Relaxed structures from a DFT study of an adlayer of atomic Ti on Al-terminated Al3Ti(110)

They can include metastable forms and reference structures, such as a clean host or a free molecule. Learned potentials proposed many of the starting structures, and made any amorphous part.

A slab (Al66Ti36, net moment 5.3 μB), relaxed in rev-vdW-DF2 with the first 48 atoms held:
102
Lattice="10.842 0 0 -2.7105 12.9145 0 0 0 25" pbc="T T F"
Al 1.355 2.152 6
Al 4.066 2.152 6
Al 6.776 2.152 6
Al 9.487 2.152 6
Al -1.355 6.457 6
Al 1.355 6.457 6
Al 4.066 6.457 6
Al 6.776 6.457 6
Al -1.355 10.762 6
Al 1.355 10.762 6
Al 4.066 10.762 6
Al 6.776 10.762 6
Al 0 0 7.355
Ti 2.711 0 7.355
Al 5.421 0 7.355
Ti 8.132 0 7.355
Ti 0 4.305 7.355
Al 2.71 4.305 7.355
Ti 5.421 4.305 7.355
Al 8.132 4.305 7.355
Al 0 8.61 7.355
Ti 2.711 8.61 7.355
Al 5.421 8.61 7.355
Ti 8.131 8.61 7.355
Al 1.355 2.152 8.71
Al 4.066 2.152 8.71
Al 6.776 2.152 8.71
Al 9.487 2.152 8.71
Al -1.355 6.457 8.71
Al 1.355 6.457 8.71
Al 4.066 6.457 8.71
Al 6.776 6.457 8.71
Al -1.355 10.762 8.71
Al 1.355 10.762 8.71
Al 4.066 10.762 8.71
Al 6.776 10.762 8.71
Ti 0 0 10.066
Al 2.711 0 10.066
Ti 5.421 0 10.066
Al 8.132 0 10.066
Al 0 4.305 10.066
Ti 2.71 4.305 10.066
Al 5.421 4.305 10.066
Ti 8.132 4.305 10.066
Ti 0 8.61 10.066
Al 2.711 8.61 10.066
Ti 5.421 8.61 10.066
Al 8.131 8.61 10.066
Al 1.363 2.145 11.439
Al 4.077 2.148 11.446
Al 6.774 2.151 11.394
Al 9.473 2.153 11.422
Al 1.351 6.448 11.427
Al 4.077 6.449 11.418
Al 6.777 6.464 11.393
Al 9.479 6.457 11.449
Al -1.367 10.759 11.422
Al 1.357 10.752 11.427
Al 4.074 10.76 11.448
Al 6.777 10.771 11.391
Ti 0.003 4.279 12.744
Al 8.13 4.318 12.736
Ti 2.71 8.582 12.735
Al 5.43 8.621 12.732
Al 2.713 12.875 12.749
Al 10.832 0.036 12.753
Al 2.713 4.286 12.768
Al 0.001 8.596 12.767
Ti 0.005 12.89 12.753
Ti 8.122 0.008 12.974
Ti 5.405 4.313 12.974
Ti 8.155 8.619 12.966
Al 6.78 2.179 14.012
Al 6.811 6.473 14.011
Al 6.741 10.765 14.009
Al 9.506 2.222 14.139
Al 4.092 6.555 14.124
Al -1.387 10.857 14.121
Al 1.374 2.062 14.22
Al 4.025 2.086 14.184
Al -1.287 6.368 14.2
Al 1.357 6.399 14.172
Al 1.347 10.713 14.185
Al 3.998 10.669 14.198
Ti 5.645 0.101 15.463
Ti 0.135 4.156 15.498
Ti 3.029 4.403 15.459
Ti 7.934 4.351 15.469
Ti 2.588 8.453 15.489
Ti 5.63 8.642 15.47
Ti -0.3 8.703 15.461
Ti 0.074 12.747 15.529
Ti 7.856 12.881 15.467
Ti 8.011 1.3 16.194
Ti 5.55 2.971 16.216
Ti 5.636 5.644 16.211
Ti 8.024 7.264 16.219
Ti 7.934 9.963 16.209
Ti 5.539 11.548 16.223
Ti 2.67 2.252 16.599
Ti 0.136 6.542 16.586
Ti 2.593 10.775 16.595

A slab (Al66Ti40, net moment 3.6 μB), relaxed in rev-vdW-DF2 with the first 48 atoms held:
106
Lattice="10.842 0 0 -2.7105 12.9145 0 0 0 25" pbc="T T F"
Al 1.355 2.152 6
Al 4.066 2.152 6
Al 6.776 2.152 6
Al 9.487 2.152 6
Al -1.355 6.457 6
Al 1.355 6.457 6
Al 4.066 6.457 6
Al 6.776 6.457 6
Al -1.355 10.762 6
Al 1.355 10.762 6
Al 4.066 10.762 6
Al 6.776 10.762 6
Al 0 0 7.355
Ti 2.711 0 7.355
Al 5.421 0 7.355
Ti 8.132 0 7.355
Ti 0 4.305 7.355
Al 2.71 4.305 7.355
Ti 5.421 4.305 7.355
Al 8.132 4.305 7.355
Al 0 8.61 7.355
Ti 2.711 8.61 7.355
Al 5.421 8.61 7.355
Ti 8.131 8.61 7.355
Al 1.355 2.152 8.71
Al 4.066 2.152 8.71
Al 6.776 2.152 8.71
Al 9.487 2.152 8.71
Al -1.355 6.457 8.71
Al 1.355 6.457 8.71
Al 4.066 6.457 8.71
Al 6.776 6.457 8.71
Al -1.355 10.762 8.71
Al 1.355 10.762 8.71
Al 4.066 10.762 8.71
Al 6.776 10.762 8.71
Ti 0 0 10.066
Al 2.711 0 10.066
Ti 5.421 0 10.066
Al 8.132 0 10.066
Al 0 4.305 10.066
Ti 2.71 4.305 10.066
Al 5.421 4.305 10.066
Ti 8.132 4.305 10.066
Ti 0 8.61 10.066
Al 2.711 8.61 10.066
Ti 5.421 8.61 10.066
Al 8.131 8.61 10.066
Al 6.774 6.443 11.413
Al 9.485 6.447 11.404
Al 1.354 6.455 11.399
Al 4.064 6.452 11.404
Al -1.359 10.763 11.393
Al 1.356 10.769 11.405
Al 4.067 10.776 11.418
Al 6.773 10.771 11.403
Al 4.066 2.15 11.463
Al 1.355 2.154 11.476
Al 6.781 2.151 11.487
Al 9.491 2.158 11.5
Al -0.006 8.611 12.721
Ti 2.707 8.613 12.704
Al 5.412 8.61 12.723
Ti 8.123 8.605 12.692
Al 0.006 0 12.752
Al 5.421 0.008 12.805
Ti 8.142 0.002 12.836
Ti 0.01 4.324 12.788
Al 2.707 4.311 12.75
Ti 5.42 4.313 12.796
Al 8.137 4.282 12.829
Ti -0.002 12.892 12.759
Al 1.339 6.514 14.116
Al 4.05 6.486 14.13
Al 6.749 6.474 14.141
Al 9.453 6.509 14.12
Al -1.377 10.701 14.104
Al 1.345 10.73 14.131
Al 6.735 10.718 14.12
Al 4.038 10.754 14.153
Al 1.39 2.142 14.332
Al 4.085 2.157 14.266
Al 9.506 2.145 14.447
Al 6.782 2.153 14.368
Ti 2.646 4.492 15.446
Ti 5.374 8.615 15.447
Ti 8.084 12.677 15.434
Ti -0.025 8.603 15.46
Ti 2.684 8.614 15.498
Ti 8.089 8.611 15.469
Ti 5.36 4.503 15.631
Ti 8.119 4.539 15.602
Ti -0.039 4.612 15.594
Ti -0.064 12.672 15.559
Ti 2.651 12.737 15.559
Ti 5.417 12.659 15.71
Ti 0.28 2.02 16.828
Ti 3.037 2.222 16.804
Ti 4.036 6.532 16.887
Ti 1.324 6.611 16.901
Ti 6.706 6.638 16.883
Ti -1.394 6.665 16.886
Ti 4.043 10.564 16.906
Ti 6.734 10.573 16.892
Ti -1.384 10.65 16.878
Ti 1.308 10.653 16.887

A slab (Al66Ti40, net moment 2.7 μB), relaxed in rev-vdW-DF2 with the first 48 atoms held:
106
Lattice="10.842 0 0 -2.7105 12.9145 0 0 0 25" pbc="T T F"
Al 1.355 2.152 6
Al 4.066 2.152 6
Al 6.776 2.152 6
Al 9.487 2.152 6
Al -1.355 6.457 6
Al 1.355 6.457 6
Al 4.066 6.457 6
Al 6.776 6.457 6
Al -1.355 10.762 6
Al 1.355 10.762 6
Al 4.066 10.762 6
Al 6.776 10.762 6
Al 0 0 7.355
Ti 2.711 0 7.355
Al 5.421 0 7.355
Ti 8.132 0 7.355
Ti 0 4.305 7.355
Al 2.71 4.305 7.355
Ti 5.421 4.305 7.355
Al 8.132 4.305 7.355
Al 0 8.61 7.355
Ti 2.711 8.61 7.355
Al 5.421 8.61 7.355
Ti 8.131 8.61 7.355
Al 1.355 2.152 8.71
Al 4.066 2.152 8.71
Al 6.776 2.152 8.71
Al 9.487 2.152 8.71
Al -1.355 6.457 8.71
Al 1.355 6.457 8.71
Al 4.066 6.457 8.71
Al 6.776 6.457 8.71
Al -1.355 10.762 8.71
Al 1.355 10.762 8.71
Al 4.066 10.762 8.71
Al 6.776 10.762 8.71
Ti 0 0 10.066
Al 2.711 0 10.066
Ti 5.421 0 10.066
Al 8.132 0 10.066
Al 0 4.305 10.066
Ti 2.71 4.305 10.066
Al 5.421 4.305 10.066
Ti 8.132 4.305 10.066
Ti 0 8.61 10.066
Al 2.711 8.61 10.066
Ti 5.421 8.61 10.066
Al 8.131 8.61 10.066
Al 1.344 2.143 11.427
Al 4.064 2.149 11.414
Al 6.781 2.155 11.406
Al 1.365 6.448 11.397
Al -1.346 6.461 11.395
Al 4.067 6.452 11.426
Al 6.777 6.462 11.418
Al -1.346 10.767 11.42
Al 4.055 10.768 11.418
Al 6.772 10.767 11.412
Al 9.479 2.143 11.51
Al 1.357 10.769 11.506
Al 2.709 4.276 12.746
Al 8.137 4.337 12.745
Al 5.412 8.598 12.74
Ti 8.135 8.613 12.709
Ti 2.717 0.011 12.801
Al 5.419 0.023 12.78
Ti -0.008 4.302 12.756
Ti 5.427 4.325 12.76
Al 0.009 8.602 12.759
Ti 2.703 8.592 12.763
Ti 5.419 12.901 12.813
Al 8.13 12.904 12.802
Al 4.086 2.189 14.146
Al 6.826 2.212 14.078
Al 1.375 6.403 14.1
Al 9.447 6.479 14.1
Al -1.28 10.726 14.125
Al 6.813 10.718 14.135
Al 3.987 10.755 14.119
Al 1.287 2.163 14.158
Al 4.098 6.394 14.201
Al 6.747 6.52 14.18
Al 9.462 2.104 14.632
Al 1.357 10.807 14.664
Ti 5.546 0.235 15.498
Ti 2.712 4.218 15.487
Ti -0.024 4.525 15.524
Ti 8.064 4.477 15.451
Ti 0.029 8.386 15.485
Ti 2.713 8.368 15.53
Ti 5.37 8.72 15.478
Ti 8.186 8.667 15.511
Ti 2.697 0.325 15.633
Ti 5.5 4.145 15.636
Ti -2.628 12.684 15.55
Ti 5.399 12.495 15.667
Ti 7.289 2.16 16.712
Ti -1.072 10.665 16.801
Ti 3.724 10.672 16.825
Ti 1.218 2.259 16.859
Ti 1.438 6.323 16.891
Ti 9.437 6.523 16.875
Ti 6.681 6.676 16.923
Ti 4.07 2.275 16.961
Ti 4.213 6.708 16.959
Ti 6.822 10.557 16.956

A slab (Al66Ti40), relaxed in rev-vdW-DF2 with the first 48 atoms held:
106
Lattice="10.842 0 0 -2.7105 12.9145 0 0 0 25" pbc="T T F"
Al 1.355 2.152 6
Al 4.066 2.152 6
Al 6.776 2.152 6
Al 9.487 2.152 6
Al -1.355 6.457 6
Al 1.355 6.457 6
Al 4.066 6.457 6
Al 6.776 6.457 6
Al -1.355 10.762 6
Al 1.355 10.762 6
Al 4.066 10.762 6
Al 6.776 10.762 6
Al 0 0 7.355
Ti 2.711 0 7.355
Al 5.421 0 7.355
Ti 8.132 0 7.355
Ti 0 4.305 7.355
Al 2.71 4.305 7.355
Ti 5.421 4.305 7.355
Al 8.132 4.305 7.355
Al 0 8.61 7.355
Ti 2.711 8.61 7.355
Al 5.421 8.61 7.355
Ti 8.131 8.61 7.355
Al 1.355 2.152 8.71
Al 4.066 2.152 8.71
Al 6.776 2.152 8.71
Al 9.487 2.152 8.71
Al -1.355 6.457 8.71
Al 1.355 6.457 8.71
Al 4.066 6.457 8.71
Al 6.776 6.457 8.71
Al -1.355 10.762 8.71
Al 1.355 10.762 8.71
Al 4.066 10.762 8.71
Al 6.776 10.762 8.71
Ti 0 0 10.066
Al 2.711 0 10.066
Ti 5.421 0 10.066
Al 8.132 0 10.066
Al 0 4.305 10.066
Ti 2.71 4.305 10.066
Al 5.421 4.305 10.066
Ti 8.132 4.305 10.066
Ti 0 8.61 10.066
Al 2.711 8.61 10.066
Ti 5.421 8.61 10.066
Al 8.131 8.61 10.066
Al 1.358 2.155 11.428
Al 9.484 2.155 11.429
Al 4.072 6.448 11.41
Al 6.776 6.449 11.415
Al 1.356 6.455 11.414
Al 9.484 6.456 11.422
Al -1.358 10.764 11.424
Al 1.354 10.768 11.407
Al 4.068 10.768 11.404
Al 6.779 10.765 11.417
Al 4.069 2.153 11.477
Al 6.774 2.153 11.476
Ti 0.001 4.305 12.74
Ti 2.712 8.61 12.697
Al 5.426 8.592 12.726
Al -0.002 0.006 12.753
Al 5.419 0.015 12.838
Al 2.714 4.313 12.762
Ti 5.423 4.295 12.842
Al 8.132 4.31 12.765
Al 0.001 8.593 12.761
Ti 8.137 8.619 12.761
Ti -0.004 12.905 12.753
Ti 5.422 12.904 12.753
Al 4.06 6.484 14.137
Al 6.789 6.473 14.144
Al 1.34 10.73 14.12
Al 4.072 10.714 14.115
Al 1.386 2.171 14.177
Al 9.457 2.169 14.18
Al -1.34 6.44 14.186
Al 1.345 6.46 14.16
Al 6.794 10.738 14.178
Al -1.373 10.755 14.199
Al 6.765 2.148 14.37
Al 4.079 2.16 14.366
Ti 5.461 8.571 15.444
Ti 0.002 0.054 15.519
Ti 2.727 4.439 15.47
Ti 8.102 4.422 15.477
Ti -0.057 8.62 15.516
Ti 2.678 8.66 15.466
Ti 0.027 12.776 15.508
Ti 5.407 12.752 15.505
Ti 0.001 4.235 15.609
Ti 8.178 8.535 15.618
Ti 2.72 12.641 15.642
Ti 5.409 4.605 15.752
Ti 1.34 2.138 16.888
Ti 9.502 2.143 16.888
Ti -1.308 6.295 16.943
Ti 1.298 6.379 16.889
Ti 6.792 6.626 16.913
Ti 4.013 6.672 16.878
Ti 1.292 10.602 16.872
Ti 4.138 10.568 16.851
Ti 6.858 10.957 16.928
Ti -1.413 10.998 16.965

A slab (Al66Ti40, net moment 3.5 μB), relaxed in rev-vdW-DF2 with the first 48 atoms held:
106
Lattice="10.842 0 0 -2.7105 12.9145 0 0 0 25" pbc="T T F"
Al 1.355 2.152 6
Al 4.066 2.152 6
Al 6.776 2.152 6
Al 9.487 2.152 6
Al -1.355 6.457 6
Al 1.355 6.457 6
Al 4.066 6.457 6
Al 6.776 6.457 6
Al -1.355 10.762 6
Al 1.355 10.762 6
Al 4.066 10.762 6
Al 6.776 10.762 6
Al 0 0 7.355
Ti 2.711 0 7.355
Al 5.421 0 7.355
Ti 8.132 0 7.355
Ti 0 4.305 7.355
Al 2.71 4.305 7.355
Ti 5.421 4.305 7.355
Al 8.132 4.305 7.355
Al 0 8.61 7.355
Ti 2.711 8.61 7.355
Al 5.421 8.61 7.355
Ti 8.131 8.61 7.355
Al 1.355 2.152 8.71
Al 4.066 2.152 8.71
Al 6.776 2.152 8.71
Al 9.487 2.152 8.71
Al -1.355 6.457 8.71
Al 1.355 6.457 8.71
Al 4.066 6.457 8.71
Al 6.776 6.457 8.71
Al -1.355 10.762 8.71
Al 1.355 10.762 8.71
Al 4.066 10.762 8.71
Al 6.776 10.762 8.71
Ti 0 0 10.066
Al 2.711 0 10.066
Ti 5.421 0 10.066
Al 8.132 0 10.066
Al 0 4.305 10.066
Ti 2.71 4.305 10.066
Al 5.421 4.305 10.066
Ti 8.132 4.305 10.066
Ti 0 8.61 10.066
Al 2.711 8.61 10.066
Ti 5.421 8.61 10.066
Al 8.131 8.61 10.066
Al 4.066 6.45 11.403
Al 6.775 6.443 11.416
Al 9.486 6.449 11.405
Al 1.356 6.456 11.395
Al -1.356 10.764 11.395
Al 1.356 10.771 11.405
Al 4.067 10.776 11.416
Al 6.776 10.769 11.403
Al 4.063 2.147 11.484
Al 1.355 2.152 11.483
Al 6.776 2.152 11.486
Al 9.489 2.158 11.484
Al 2.706 4.307 12.749
Al 0 8.612 12.718
Ti 2.713 8.614 12.697
Al 5.421 8.609 12.723
Ti 8.128 8.605 12.697
Al -2.706 12.912 12.748
Al 5.418 0.016 12.817
Ti 0.007 4.327 12.776
Ti 5.415 4.308 12.813
Al 8.135 4.29 12.817
Ti -0.006 12.892 12.779
Ti 5.428 12.912 12.814
Al 1.359 6.519 14.107
Al 4.081 6.494 14.123
Al 6.776 6.468 14.148
Al 9.474 6.5 14.124
Al -1.359 10.699 14.108
Al 1.366 10.718 14.126
Al 6.762 10.726 14.122
Al 4.064 10.751 14.146
Al 1.356 2.15 14.356
Al 9.488 2.144 14.352
Al 4.066 2.16 14.35
Al 6.777 2.153 14.361
Ti 2.701 4.524 15.432
Ti 5.421 8.611 15.448
Ti 8.144 12.695 15.431
Ti -0.001 8.61 15.453
Ti 2.723 8.611 15.482
Ti 8.118 8.607 15.483
Ti 8.161 4.512 15.582
Ti 0.013 4.59 15.581
Ti -0.014 12.623 15.59
Ti 2.677 12.707 15.581
Ti 5.391 4.528 15.668
Ti 5.449 12.689 15.663
Ti -0.029 2.033 16.812
Ti 2.752 2.277 16.812
Ti -1.35 6.625 16.885
Ti 1.352 6.609 16.887
Ti 4.076 6.586 16.889
Ti 6.748 6.642 16.897
Ti -1.357 10.604 16.888
Ti 1.352 10.583 16.887
Ti 4.091 10.579 16.894
Ti 6.769 10.644 16.887

A slab (Al66Ti42), relaxed in rev-vdW-DF2 with the first 48 atoms held:
108
Lattice="10.842 0 0 -2.7105 12.9145 0 0 0 25" pbc="T T F"
Al 1.355 2.152 6
Al 4.066 2.152 6
Al 6.776 2.152 6
Al 9.487 2.152 6
Al -1.355 6.457 6
Al 1.355 6.457 6
Al 4.066 6.457 6
Al 6.776 6.457 6
Al -1.355 10.762 6
Al 1.355 10.762 6
Al 4.066 10.762 6
Al 6.776 10.762 6
Al 0 0 7.355
Ti 2.711 0 7.355
Al 5.421 0 7.355
Ti 8.132 0 7.355
Ti 0 4.305 7.355
Al 2.71 4.305 7.355
Ti 5.421 4.305 7.355
Al 8.132 4.305 7.355
Al 0 8.61 7.355
Ti 2.711 8.61 7.355
Al 5.421 8.61 7.355
Ti 8.131 8.61 7.355
Al 1.355 2.152 8.71
Al 4.066 2.152 8.71
Al 6.776 2.152 8.71
Al 9.487 2.152 8.71
Al -1.355 6.457 8.71
Al 1.355 6.457 8.71
Al 4.066 6.457 8.71
Al 6.776 6.457 8.71
Al -1.355 10.762 8.71
Al 1.355 10.762 8.71
Al 4.066 10.762 8.71
Al 6.776 10.762 8.71
Ti 0 0 10.066
Al 2.711 0 10.066
Ti 5.421 0 10.066
Al 8.132 0 10.066
Al 0 4.305 10.066
Ti 2.71 4.305 10.066
Al 5.421 4.305 10.066
Ti 8.132 4.305 10.066
Ti 0 8.61 10.066
Al 2.711 8.61 10.066
Ti 5.421 8.61 10.066
Al 8.131 8.61 10.066
Al 1.36 2.143 11.412
Al 4.069 2.137 11.41
Al 6.782 2.15 11.392
Al 9.492 2.152 11.404
Al 1.349 6.458 11.405
Al 4.059 6.46 11.392
Al 6.773 6.473 11.41
Al 9.481 6.467 11.412
Al -1.355 10.762 11.49
Al 1.358 10.759 11.466
Al 4.065 10.762 11.487
Al 6.773 10.766 11.466
Ti 8.14 0.024 12.745
Ti 0 4.305 12.717
Al 2.707 4.287 12.723
Ti 5.421 4.305 12.692
Al 8.135 4.323 12.722
Ti 2.701 8.586 12.745
Ti 2.721 0.016 12.815
Al -0.005 8.612 12.796
Al 5.397 8.636 12.791
Ti 8.121 8.594 12.816
Al -2.706 12.912 12.796
Al 2.734 12.889 12.79
Al 1.346 2.182 14.147
Al 4.036 2.209 14.138
Al 6.762 2.223 14.095
Al 9.505 2.215 14.13
Al -1.346 6.428 14.147
Al 1.337 6.396 14.133
Al 4.079 6.388 14.096
Al 6.805 6.402 14.138
Al 6.751 10.748 14.222
Al 1.381 10.777 14.221
Al -1.355 10.763 14.406
Al 4.065 10.763 15.101
Ti -0.013 0.178 15.54
Ti 5.341 0.237 15.518
Ti 8.122 0.286 15.517
Ti 0.001 4.302 15.536
Ti 2.674 4.299 15.457
Ti 5.42 4.306 15.47
Ti 8.167 4.31 15.456
Ti 2.72 8.327 15.517
Ti 0.011 8.434 15.54
Ti 5.501 8.374 15.518
Ti 2.718 0.274 15.695
Ti 8.124 8.333 15.698
Ti 1.335 2.333 16.922
Ti 4.063 2.365 16.942
Ti 6.81 2.392 16.878
Ti 4.03 6.221 16.879
Ti 6.779 6.242 16.941
Ti 9.509 6.273 16.922
Ti 1.803 10.676 16.897
Ti 6.33 10.852 16.899
Ti 9.458 2.106 16.957
Ti 1.382 6.514 16.961
Ti 4.103 9.422 17.525
Ti 4.029 12.107 17.525

A slab (Al66Ti42), relaxed in rev-vdW-DF2 with the first 48 atoms held:
108
Lattice="10.842 0 0 -2.7105 12.9145 0 0 0 25" pbc="T T F"
Al 1.355 2.152 6
Al 4.066 2.152 6
Al 6.776 2.152 6
Al 9.487 2.152 6
Al -1.355 6.457 6
Al 1.355 6.457 6
Al 4.066 6.457 6
Al 6.776 6.457 6
Al -1.355 10.762 6
Al 1.355 10.762 6
Al 4.066 10.762 6
Al 6.776 10.762 6
Al 0 0 7.355
Ti 2.711 0 7.355
Al 5.421 0 7.355
Ti 8.132 0 7.355
Ti 0 4.305 7.355
Al 2.71 4.305 7.355
Ti 5.421 4.305 7.355
Al 8.132 4.305 7.355
Al 0 8.61 7.355
Ti 2.711 8.61 7.355
Al 5.421 8.61 7.355
Ti 8.131 8.61 7.355
Al 1.355 2.152 8.71
Al 4.066 2.152 8.71
Al 6.776 2.152 8.71
Al 9.487 2.152 8.71
Al -1.355 6.457 8.71
Al 1.355 6.457 8.71
Al 4.066 6.457 8.71
Al 6.776 6.457 8.71
Al -1.355 10.762 8.71
Al 1.355 10.762 8.71
Al 4.066 10.762 8.71
Al 6.776 10.762 8.71
Ti 0 0 10.066
Al 2.711 0 10.066
Ti 5.421 0 10.066
Al 8.132 0 10.066
Al 0 4.305 10.066
Ti 2.71 4.305 10.066
Al 5.421 4.305 10.066
Ti 8.132 4.305 10.066
Ti 0 8.61 10.066
Al 2.711 8.61 10.066
Ti 5.421 8.61 10.066
Al 8.131 8.61 10.066
Al 6.779 2.148 11.374
Al 9.495 2.15 11.397
Al 1.357 2.159 11.444
Al 4.061 2.154 11.413
Al 1.346 6.46 11.424
Al 4.064 6.46 11.412
Al 6.785 6.467 11.447
Al 9.483 6.461 11.393
Al -1.356 10.751 11.435
Al 6.773 10.754 11.444
Al 1.36 10.752 11.457
Al 4.069 10.753 11.491
Al 0.004 0.003 12.739
Ti 8.133 0.014 12.722
Ti 5.428 4.299 12.712
Al 8.138 4.281 12.691
Ti 2.721 0.016 12.752
Ti 0.001 4.301 12.784
Al 2.705 4.318 12.77
Al -0.001 8.607 12.786
Ti 2.704 8.595 12.758
Al 5.407 8.603 12.815
Al 2.726 12.897 12.788
Ti 8.125 8.608 12.919
Al 6.756 2.234 14.047
Al -1.335 6.403 14.043
Al 3.992 2.224 14.137
Al 9.552 2.183 14.12
Al 4.107 6.402 14.142
Al 1.327 6.445 14.169
Al 6.812 6.363 14.221
Al -1.318 10.795 14.18
Al 1.394 10.768 14.22
Al 6.657 10.794 14.162
Al 1.329 2.195 14.265
Al 4.043 10.784 15.094
Ti 8.215 4.192 15.374
Ti 5.376 0.314 15.509
Ti 8.081 0.341 15.459
Ti 5.388 4.197 15.469
Ti 2.607 4.405 15.545
Ti 2.744 8.342 15.545
Ti 5.59 8.439 15.536
Ti -0.163 8.508 15.538
Ti 8.13 12.843 15.46
Ti 2.757 0.085 15.575
Ti -0.124 4.561 15.738
Ti 8.104 9.26 15.956
Ti 8.498 6.634 16.471
Ti 9.601 1.874 16.926
Ti 3.965 2.305 16.927
Ti 6.793 2.337 16.887
Ti 4.101 6.329 16.891
Ti 1.744 10.721 16.913
Ti 6.4 11.152 16.947
Ti 1.246 1.822 17.006
Ti 1.386 6.55 16.995
Ti -1.19 11.058 16.951
Ti 4.134 9.507 17.515
Ti 3.974 12.182 17.503

A slab (Al66Ti42), relaxed in rev-vdW-DF2 with the first 48 atoms held:
108
Lattice="10.842 0 0 -2.7105 12.9145 0 0 0 25" pbc="T T F"
Al 1.355 2.152 6
Al 4.066 2.152 6
Al 6.776 2.152 6
Al 9.487 2.152 6
Al -1.355 6.457 6
Al 1.355 6.457 6
Al 4.066 6.457 6
Al 6.776 6.457 6
Al -1.355 10.762 6
Al 1.355 10.762 6
Al 4.066 10.762 6
Al 6.776 10.762 6
Al 0 0 7.355
Ti 2.711 0 7.355
Al 5.421 0 7.355
Ti 8.132 0 7.355
Ti 0 4.305 7.355
Al 2.71 4.305 7.355
Ti 5.421 4.305 7.355
Al 8.132 4.305 7.355
Al 0 8.61 7.355
Ti 2.711 8.61 7.355
Al 5.421 8.61 7.355
Ti 8.131 8.61 7.355
Al 1.355 2.152 8.71
Al 4.066 2.152 8.71
Al 6.776 2.152 8.71
Al 9.487 2.152 8.71
Al -1.355 6.457 8.71
Al 1.355 6.457 8.71
Al 4.066 6.457 8.71
Al 6.776 6.457 8.71
Al -1.355 10.762 8.71
Al 1.355 10.762 8.71
Al 4.066 10.762 8.71
Al 6.776 10.762 8.71
Ti 0 0 10.066
Al 2.711 0 10.066
Ti 5.421 0 10.066
Al 8.132 0 10.066
Al 0 4.305 10.066
Ti 2.71 4.305 10.066
Al 5.421 4.305 10.066
Ti 8.132 4.305 10.066
Ti 0 8.61 10.066
Al 2.711 8.61 10.066
Ti 5.421 8.61 10.066
Al 8.131 8.61 10.066
Al 1.357 2.148 11.414
Al 4.068 2.153 11.417
Al 6.778 2.155 11.439
Al 9.488 2.153 11.436
Al -1.353 6.457 11.416
Al 1.358 6.458 11.437
Al 4.067 6.456 11.44
Al 6.776 6.461 11.416
Al -1.353 10.759 11.443
Al 1.356 10.759 11.436
Al 4.065 10.767 11.417
Al 6.777 10.765 11.414
Ti 0.008 4.303 12.744
Ti 8.138 8.607 12.748
Al 5.425 0.012 12.758
Ti 8.136 0.01 12.757
Al 2.716 4.303 12.763
Ti 5.429 4.31 12.756
Al 8.135 4.302 12.765
Al 0.005 8.607 12.769
Ti 2.717 8.604 12.765
Al 5.422 8.622 12.755
Al -2.707 12.899 12.761
Ti 0.005 12.908 12.755
Al 1.338 2.141 14.145
Al 4.083 2.157 14.148
Al 6.756 6.476 14.148
Al 6.793 10.748 14.143
Al 6.787 2.15 14.244
Al 9.467 2.154 14.223
Al -1.344 6.439 14.15
Al 1.371 6.441 14.228
Al 4.066 6.459 14.249
Al 1.337 10.766 14.218
Al 4.056 10.774 14.151
Al -1.362 10.756 14.256
Ti 5.41 0.02 15.499
Ti 2.682 4.178 15.509
Ti 8.077 4.424 15.514
Ti -0.033 8.546 15.52
Ti 5.417 8.724 15.49
Ti 8.114 12.896 15.503
Ti 2.704 0.14 15.596
Ti -0.031 4.264 15.572
Ti 5.404 4.33 15.604
Ti 8.121 8.461 15.584
Ti 2.703 8.672 15.614
Ti 5.433 12.773 15.601
Ti 1.203 2.058 16.899
Ti 4.152 2.225 16.908
Ti -1.314 6.325 16.915
Ti 6.575 6.62 16.891
Ti 6.922 10.644 16.883
Ti 3.947 10.878 16.908
Ti 6.815 1.822 16.998
Ti 9.312 2.47 16.969
Ti 3.886 6.101 16.991
Ti 1.369 6.71 16.989
Ti 1.211 10.508 16.97
Ti -1.31 11.095 17.008
